Relaxed crystal structures

LaGaSb2 (C2221), relaxed in r2SCAN+rVV10:
{"group": "C222_1", "cell": {"a": 4.357, "b": 23.077, "c": 4.392}, "sites": [["La", "4b", 0, 0.1368, 0.25], ["Ga", "4a", 0.1496, 0, 0], ["Sb", "4b", 0, 0.4131, 0.25], ["Sb", "4b", 0, 0.7504, 0.25]]}

La3ScSb5 (P63/mcm), relaxed in r2SCAN+rVV10:
{"group": "P6_3/mcm", "cell": {"a": 9.624, "c": 6.408}, "sites": [["La", "6g", 0.6183, 0, 0.25], ["Sc", "2b", 0, 0, 0], ["Sb", "6g", 0.2566, 0, 0.25], ["Sb", "4d", "1/3", "2/3", 0]]}

La3AlSb5 (P63/mcm), relaxed in r2SCAN+rVV10:
{"group": "P6_3/mcm", "cell": {"a": 9.574, "c": 6.358}, "sites": [["La", "6g", 0.6209, 0, 0.25], ["Al", "2b", 0, 0, 0], ["Sb", "6g", 0.2514, 0, 0.25], ["Sb", "4d", "1/3", "2/3", 0]]}

La3BeSb5 (P63/mcm), no spin, relaxed in r2SCAN+rVV10:
{"group": "P6_3/mcm", "cell": {"a": 9.518, "c": 6.255}, "sites": [["La", "6g", 0.6205, 0, 0.25], ["Be", "2b", 0, 0, 0], ["Sb", "6g", 0.2429, 0, 0.25], ["Sb", "4d", "1/3", "2/3", 0]]}
